Relaxed structures: Ca2Cl3Br

Films of Ca2Cl3Br with (11-20) faces were cut to different thicknesses. Each has the bulk's composition, and bare surfaces. The in-plane lattice was held at the bulk's, and all atoms relaxed.

The (11-20) surface of Ca2Cl3Br (P-6m2), 4.7 Å film, relaxed in PBEsol:
12
Lattice="10.6843 0 0 0 8.1582 0 0 0 15.3559" pbc="T T F"
Cl 0 6.676 5.625
Br 5.342 6.663 5.591
Ca 2.58 6.956 6.375
Ca 8.104 6.956 6.375
Cl 2.57 1.331 6.911
Cl 8.115 1.331 6.911
Cl 2.57 5.41 8.445
Cl 8.115 5.41 8.445
Ca 2.58 2.877 8.981
Ca 8.104 2.877 8.981
Cl 0 2.597 9.731
Br 5.342 2.584 9.765

The (11-20) surface of Ca2Cl3Br (P-6m2), 7.1 Å film, relaxed in PBEsol:
18
Lattice="10.6843 0 0 0 8.1582 0 0 0 17.7119" pbc="T T F"
Br 5.342 6.442 5.799
Cl 0 6.428 5.868
Ca 2.585 6.886 6.49
Ca 8.1 6.886 6.49
Cl 2.541 1.259 6.712
Cl 8.143 1.259 6.712
Ca 2.581 2.781 8.856
Ca 8.103 2.781 8.856
Br 5.342 3.131 8.856
Cl 0 3.23 8.856
Cl 2.622 5.67 8.856
Cl 8.062 5.67 8.856
Cl 2.541 1.259 10.999
Cl 8.143 1.259 10.999
Ca 2.585 6.886 11.222
Ca 8.1 6.886 11.222
Cl 0 6.428 11.844
Br 5.342 6.442 11.912

The (11-20) surface of Ca2Cl3Br (P-6m2), 9.4 Å film, relaxed in PBEsol:
24
Lattice="10.6843 0 0 0 8.1582 0 0 0 20.0678" pbc="T T F"
Cl 0 6.346 5.708
Br 5.342 6.674 5.678
Ca 2.551 6.881 6.425
Ca 8.134 6.881 6.425
Cl 2.193 1.178 7.017
Cl 8.492 1.178 7.017
Cl 2.759 5.507 8.66
Cl 7.926 5.507 8.66
Br 5.342 2.671 8.842
Ca 2.544 2.793 9.047
Ca 8.141 2.793 9.047
Cl 0 3.261 9.599
Cl 0 7.34 10.469
Ca 2.544 6.872 11.02
Ca 8.141 6.872 11.02
Br 5.342 6.75 11.226
Cl 2.759 1.428 11.408
Cl 7.926 1.428 11.408
Cl 2.193 5.257 13.051
Cl 8.492 5.257 13.051
Ca 2.551 2.802 13.643
Ca 8.134 2.802 13.643
Cl 0 2.267 14.36
Br 5.342 2.595 14.39

The (11-20) surface of Ca2Cl3Br (P-6m2), 11.8 Å film, relaxed in PBEsol:
30
Lattice="10.6843 0 0 0 8.1582 0 0 0 22.4238" pbc="T T F"
Cl 0 6.356 5.802
Br 5.342 6.402 5.751
Ca 2.58 6.809 6.469
Ca 8.104 6.809 6.469
Cl 2.503 1.174 6.803
Cl 8.182 1.174 6.803
Cl 2.589 5.578 8.807
Cl 8.095 5.578 8.807
Ca 2.585 2.785 8.869
Ca 8.099 2.785 8.869
Br 5.342 3.007 8.861
Cl 0 3.05 9.048
Cl 2.639 1.42 11.212
Cl 8.045 1.42 11.212
Br 5.342 6.757 11.212
Cl 0 6.856 11.212
Ca 2.595 6.889 11.212
Ca 8.089 6.889 11.212
Cl 0 3.05 13.375
Ca 2.585 2.785 13.554
Ca 8.099 2.785 13.554
Br 5.342 3.007 13.563
Cl 2.589 5.578 13.616
Cl 8.095 5.578 13.616
Cl 2.503 1.174 15.621
Cl 8.182 1.174 15.621
Ca 2.58 6.809 15.954
Ca 8.104 6.809 15.954
Cl 0 6.356 16.622
Br 5.342 6.402 16.672
